Relaxed structures from a DFT study of MoH2 adsorbed on Mo/N-terminated β-Mo2N(001)

They can include metastable forms and reference structures, such as a clean host or a free molecule. Learned potentials proposed many of the starting structures, and made any amorphous part.

A slab (H2Mo73N36), relaxed in rev-vdW-DF2 with the first 72 atoms held:
111
Lattice="12.0037 0 0 -3.0009 9.0027 0 0 0 25" pbc="T T F"
Mo 1.511 1.5 6
Mo 7.512 1.5 6
Mo -1.49 4.501 6
Mo 4.511 4.501 6
Mo 1.51 7.502 6
Mo 7.512 7.502 6
N 0.01 0 6.094
N 6.012 0 6.094
N 3.011 3.001 6.094
N 9.013 3.001 6.094
N 0.01 6.002 6.094
N 6.012 6.002 6.094
Mo 4.511 1.5 6.188
Mo 10.513 1.5 6.188
Mo 1.511 4.501 6.188
Mo 7.512 4.501 6.188
Mo -1.49 7.502 6.188
Mo 4.511 7.502 6.188
Mo 3.011 0 7.997
Mo 9.013 0 7.997
Mo 0.01 3.001 7.997
Mo 6.012 3.001 7.997
Mo 3.011 6.002 7.997
Mo 9.013 6.002 7.997
N 1.511 1.5 8.091
N 7.512 1.5 8.091
N -1.49 4.501 8.091
N 4.511 4.501 8.091
N 1.51 7.502 8.091
N 7.512 7.502 8.091
Mo 0.01 0 8.185
Mo 6.012 0 8.185
Mo 3.011 3.001 8.185
Mo 9.013 3.001 8.185
Mo 0.01 6.002 8.185
Mo 6.012 6.002 8.185
Mo 4.511 1.5 9.993
Mo 10.513 1.5 9.993
Mo 1.511 4.501 9.993
Mo 7.512 4.501 9.993
Mo -1.49 7.502 9.993
Mo 4.511 7.502 9.993
N 3.011 0 10.088
N 9.013 0 10.088
N 0.01 3.001 10.088
N 6.012 3.001 10.088
N 3.011 6.002 10.088
N 9.013 6.002 10.088
Mo 1.511 1.5 10.182
Mo 7.512 1.5 10.182
Mo -1.49 4.501 10.182
Mo 4.511 4.501 10.182
Mo 1.51 7.502 10.182
Mo 7.512 7.502 10.182
Mo 0.01 0 11.99
Mo 6.012 0 11.99
Mo 3.011 3.001 11.99
Mo 9.013 3.001 11.99
Mo 0.01 6.002 11.99
Mo 6.012 6.002 11.99
N 4.511 1.5 12.084
N 10.513 1.5 12.084
N 1.511 4.501 12.084
N 7.512 4.501 12.084
N -1.49 7.502 12.084
N 4.511 7.502 12.084
Mo 3.011 0 12.178
Mo 9.013 0 12.178
Mo 0.01 3.001 12.178
Mo 6.012 3.001 12.178
Mo 3.011 6.002 12.178
Mo 9.013 6.002 12.178
N 6.009 0.003 14.027
N 2.998 3.016 14.048
N 6.014 5.998 14.023
N 9.024 2.988 14.062
Mo 4.552 4.485 14.079
N 0.012 6.006 14.052
Mo 1.489 7.543 14.065
N -2.991 8.999 14.064
Mo 1.491 1.517 14.17
Mo 7.508 1.455 14.169
Mo 1.438 4.44 14.235
Mo -1.471 4.491 14.172
Mo 4.555 7.543 14.25
Mo 7.481 7.49 14.161
Mo 4.511 1.524 14.254
Mo 10.543 1.522 14.254
Mo 7.512 4.477 14.256
Mo -1.479 7.517 14.263
Mo 3.01 0.008 15.971
Mo 0.016 3.016 15.996
Mo 2.988 2.966 16.041
Mo 6.013 2.998 15.971
Mo 9.01 3.021 16.05
Mo 9.022 6.007 15.975
Mo 0.03 0.006 16.057
Mo -0.037 5.979 16.052
Mo 5.984 6.068 16.125
Mo 3.092 8.993 16.128
Mo 5.979 8.956 16.059
N 4.516 4.426 16.196
Mo 3.081 6.084 16.244
N 1.431 7.52 16.172
N 7.536 1.549 16.318
N 7.571 7.502 16.295
N 1.488 1.509 16.359
N 10.502 4.485 16.362
Mo 4.276 7.275 17.789
H 5.807 6.159 17.994
H 3.156 8.804 17.999

A slab (H2Mo73N36), relaxed in rev-vdW-DF2 with the first 72 atoms held:
111
Lattice="12.0037 0 0 -3.0009 9.0027 0 0 0 25" pbc="T T F"
Mo 1.511 1.5 6
Mo 7.512 1.5 6
Mo -1.49 4.501 6
Mo 4.511 4.501 6
Mo 1.51 7.502 6
Mo 7.512 7.502 6
N 0.01 0 6.094
N 6.012 0 6.094
N 3.011 3.001 6.094
N 9.013 3.001 6.094
N 0.01 6.002 6.094
N 6.012 6.002 6.094
Mo 4.511 1.5 6.188
Mo 10.513 1.5 6.188
Mo 1.511 4.501 6.188
Mo 7.512 4.501 6.188
Mo -1.49 7.502 6.188
Mo 4.511 7.502 6.188
Mo 3.011 0 7.997
Mo 9.013 0 7.997
Mo 0.01 3.001 7.997
Mo 6.012 3.001 7.997
Mo 3.011 6.002 7.997
Mo 9.013 6.002 7.997
N 1.511 1.5 8.091
N 7.512 1.5 8.091
N -1.49 4.501 8.091
N 4.511 4.501 8.091
N 1.51 7.502 8.091
N 7.512 7.502 8.091
Mo 0.01 0 8.185
Mo 6.012 0 8.185
Mo 3.011 3.001 8.185
Mo 9.013 3.001 8.185
Mo 0.01 6.002 8.185
Mo 6.012 6.002 8.185
Mo 4.511 1.5 9.993
Mo 10.513 1.5 9.993
Mo 1.511 4.501 9.993
Mo 7.512 4.501 9.993
Mo -1.49 7.502 9.993
Mo 4.511 7.502 9.993
N 3.011 0 10.088
N 9.013 0 10.088
N 0.01 3.001 10.088
N 6.012 3.001 10.088
N 3.011 6.002 10.088
N 9.013 6.002 10.088
Mo 1.511 1.5 10.182
Mo 7.512 1.5 10.182
Mo -1.49 4.501 10.182
Mo 4.511 4.501 10.182
Mo 1.51 7.502 10.182
Mo 7.512 7.502 10.182
Mo 0.01 0 11.99
Mo 6.012 0 11.99
Mo 3.011 3.001 11.99
Mo 9.013 3.001 11.99
Mo 0.01 6.002 11.99
Mo 6.012 6.002 11.99
N 4.511 1.5 12.084
N 10.513 1.5 12.084
N 1.511 4.501 12.084
N 7.512 4.501 12.084
N -1.49 7.502 12.084
N 4.511 7.502 12.084
Mo 3.011 0 12.178
Mo 9.013 0 12.178
Mo 0.01 3.001 12.178
Mo 6.012 3.001 12.178
Mo 3.011 6.002 12.178
Mo 9.013 6.002 12.178
N 9.01 3.003 14.026
N 5.998 6.017 14.048
N -2.99 8.998 14.023
N 6.013 0.004 14.052
Mo 7.49 1.541 14.065
N 3.01 2.998 14.064
N 0.021 5.989 14.062
Mo 7.552 7.486 14.078
Mo 1.479 1.488 14.162
Mo 10.557 1.541 14.249
Mo 4.492 4.519 14.17
Mo 10.509 4.456 14.169
Mo 4.439 7.441 14.235
Mo 1.529 7.492 14.172
Mo 4.522 1.515 14.263
Mo 1.54 4.523 14.254
Mo 7.511 4.524 14.254
Mo -1.491 7.477 14.255
Mo 3.02 0.004 15.975
Mo 6.01 3.009 15.972
Mo 3.017 6.017 15.995
Mo 5.989 5.966 16.041
Mo 9.013 5.999 15.971
Mo -0.017 0.067 16.125
Mo -0.024 2.954 16.06
Mo 3.031 3.006 16.057
Mo 9.093 2.991 16.127
Mo 0.007 6.022 16.05
Mo 2.963 8.98 16.052
Mo 9.084 0.082 16.244
N 7.432 1.519 16.173
N 7.517 7.426 16.194
N 1.569 1.501 16.296
N -1.466 4.549 16.317
N 4.487 4.51 16.359
N 1.5 7.485 16.363
Mo 10.276 1.271 17.791
H 11.81 0.157 17.994
H 9.159 2.802 17.998

A slab (H2Mo73N36), relaxed in rev-vdW-DF2 with the first 72 atoms held:
111
Lattice="12.0037 0 0 -3.0009 9.0027 0 0 0 25" pbc="T T F"
Mo 1.511 1.5 6
Mo 7.512 1.5 6
Mo -1.49 4.501 6
Mo 4.511 4.501 6
Mo 1.51 7.502 6
Mo 7.512 7.502 6
N 0.01 0 6.094
N 6.012 0 6.094
N 3.011 3.001 6.094
N 9.013 3.001 6.094
N 0.01 6.002 6.094
N 6.012 6.002 6.094
Mo 4.511 1.5 6.188
Mo 10.513 1.5 6.188
Mo 1.511 4.501 6.188
Mo 7.512 4.501 6.188
Mo -1.49 7.502 6.188
Mo 4.511 7.502 6.188
Mo 3.011 0 7.997
Mo 9.013 0 7.997
Mo 0.01 3.001 7.997
Mo 6.012 3.001 7.997
Mo 3.011 6.002 7.997
Mo 9.013 6.002 7.997
N 1.511 1.5 8.091
N 7.512 1.5 8.091
N -1.49 4.501 8.091
N 4.511 4.501 8.091
N 1.51 7.502 8.091
N 7.512 7.502 8.091
Mo 0.01 0 8.185
Mo 6.012 0 8.185
Mo 3.011 3.001 8.185
Mo 9.013 3.001 8.185
Mo 0.01 6.002 8.185
Mo 6.012 6.002 8.185
Mo 4.511 1.5 9.993
Mo 10.513 1.5 9.993
Mo 1.511 4.501 9.993
Mo 7.512 4.501 9.993
Mo -1.49 7.502 9.993
Mo 4.511 7.502 9.993
N 3.011 0 10.088
N 9.013 0 10.088
N 0.01 3.001 10.088
N 6.012 3.001 10.088
N 3.011 6.002 10.088
N 9.013 6.002 10.088
Mo 1.511 1.5 10.182
Mo 7.512 1.5 10.182
Mo -1.49 4.501 10.182
Mo 4.511 4.501 10.182
Mo 1.51 7.502 10.182
Mo 7.512 7.502 10.182
Mo 0.01 0 11.99
Mo 6.012 0 11.99
Mo 3.011 3.001 11.99
Mo 9.013 3.001 11.99
Mo 0.01 6.002 11.99
Mo 6.012 6.002 11.99
N 4.511 1.5 12.084
N 10.513 1.5 12.084
N 1.511 4.501 12.084
N 7.512 4.501 12.084
N -1.49 7.502 12.084
N 4.511 7.502 12.084
Mo 3.011 0 12.178
Mo 9.013 0 12.178
Mo 0.01 3.001 12.178
Mo 6.012 3.001 12.178
Mo 3.011 6.002 12.178
Mo 9.013 6.002 12.178
N 2.995 3.02 14.049
N 9.03 2.982 14.049
N 6.002 0.007 14.06
Mo 7.495 1.498 14.134
Mo 4.531 4.502 14.134
N 0.009 6.005 14.053
N 6.022 5.995 14.06
Mo 1.5 7.527 14.131
Mo 7.524 7.476 14.13
N -2.989 9 14.053
Mo 1.495 1.51 14.16
Mo 4.504 1.52 14.245
Mo 10.567 1.544 14.246
Mo -1.473 4.489 14.159
Mo 1.456 4.458 14.247
Mo 7.518 4.481 14.244
Mo 4.511 7.503 14.223
Mo -1.49 7.503 14.26
Mo 0.035 0.005 16.048
Mo 3.011 0.007 15.984
Mo 0.01 3.001 15.987
Mo 3.015 2.973 16.039
Mo 6.011 3.001 15.979
Mo 9.006 3.03 16.039
Mo -0.019 5.998 16.048
Mo 9.012 5.994 15.984
Mo 3.025 6.032 16.063
Mo 5.937 6.057 16.112
Mo 3.085 8.947 16.115
Mo 5.999 8.972 16.063
N 1.501 1.514 16.343
N 7.511 1.565 16.261
N 4.512 4.438 16.261
N -1.482 4.487 16.343
N 1.435 7.525 16.25
N 7.587 7.479 16.251
Mo 4.506 7.507 17.711
H 3.157 6.167 17.898
H 5.87 8.833 17.898

A slab (H2Mo73N36), relaxed in rev-vdW-DF2 with the first 72 atoms held:
111
Lattice="12.0037 0 0 -3.0009 9.0027 0 0 0 25" pbc="T T F"
Mo 1.511 1.5 6
Mo 7.512 1.5 6
Mo -1.49 4.501 6
Mo 4.511 4.501 6
Mo 1.51 7.502 6
Mo 7.512 7.502 6
N 0.01 0 6.094
N 6.012 0 6.094
N 3.011 3.001 6.094
N 9.013 3.001 6.094
N 0.01 6.002 6.094
N 6.012 6.002 6.094
Mo 4.511 1.5 6.188
Mo 10.513 1.5 6.188
Mo 1.511 4.501 6.188
Mo 7.512 4.501 6.188
Mo -1.49 7.502 6.188
Mo 4.511 7.502 6.188
Mo 3.011 0 7.997
Mo 9.013 0 7.997
Mo 0.01 3.001 7.997
Mo 6.012 3.001 7.997
Mo 3.011 6.002 7.997
Mo 9.013 6.002 7.997
N 1.511 1.5 8.091
N 7.512 1.5 8.091
N -1.49 4.501 8.091
N 4.511 4.501 8.091
N 1.51 7.502 8.091
N 7.512 7.502 8.091
Mo 0.01 0 8.185
Mo 6.012 0 8.185
Mo 3.011 3.001 8.185
Mo 9.013 3.001 8.185
Mo 0.01 6.002 8.185
Mo 6.012 6.002 8.185
Mo 4.511 1.5 9.993
Mo 10.513 1.5 9.993
Mo 1.511 4.501 9.993
Mo 7.512 4.501 9.993
Mo -1.49 7.502 9.993
Mo 4.511 7.502 9.993
N 3.011 0 10.088
N 9.013 0 10.088
N 0.01 3.001 10.088
N 6.012 3.001 10.088
N 3.011 6.002 10.088
N 9.013 6.002 10.088
Mo 1.511 1.5 10.182
Mo 7.512 1.5 10.182
Mo -1.49 4.501 10.182
Mo 4.511 4.501 10.182
Mo 1.51 7.502 10.182
Mo 7.512 7.502 10.182
Mo 0.01 0 11.99
Mo 6.012 0 11.99
Mo 3.011 3.001 11.99
Mo 9.013 3.001 11.99
Mo 0.01 6.002 11.99
Mo 6.012 6.002 11.99
N 4.511 1.5 12.084
N 10.513 1.5 12.084
N 1.511 4.501 12.084
N 7.512 4.501 12.084
N -1.49 7.502 12.084
N 4.511 7.502 12.084
Mo 3.011 0 12.178
Mo 9.013 0 12.178
Mo 0.01 3.001 12.178
Mo 6.012 3.001 12.178
Mo 3.011 6.002 12.178
Mo 9.013 6.002 12.178
Mo 7.538 1.476 14.045
N 9.022 3.001 14.045
N 6.013 6.004 14.047
N 0.015 0.001 14.05
N 6.007 0.022 14.07
N 3 3.015 14.068
N -0.004 5.997 14.057
Mo 7.579 7.439 14.074
Mo 1.5 7.519 14.115
Mo 1.499 1.508 14.174
Mo 10.5 4.475 14.192
Mo 4.468 4.553 14.166
Mo 4.492 1.481 14.263
Mo 10.545 1.534 14.259
Mo 1.502 4.505 14.267
Mo 7.543 4.523 14.257
Mo -1.489 7.49 14.262
Mo 4.486 7.513 14.259
Mo 5.906 3.074 15.923
Mo 0.045 0.011 16.043
Mo 3.026 0.025 15.971
Mo 0.012 3.003 15.993
Mo 2.979 6.035 15.972
Mo 6.002 5.987 16.034
Mo 9.01 5.991 15.996
N 7.386 1.755 16.107
Mo 3.022 3.004 16.056
Mo 9.075 3.032 16.115
Mo 0.02 6.019 16.05
Mo 6.078 8.914 16.064
Mo 3.078 8.944 16.198
N 1.514 1.516 16.348
N 1.493 7.542 16.286
N 7.566 7.461 16.279
N -1.429 4.547 16.369
N 4.43 4.588 16.362
Mo 7.896 0.859 17.815
H 8.96 2.451 17.958
H 3.437 8.692 18.063
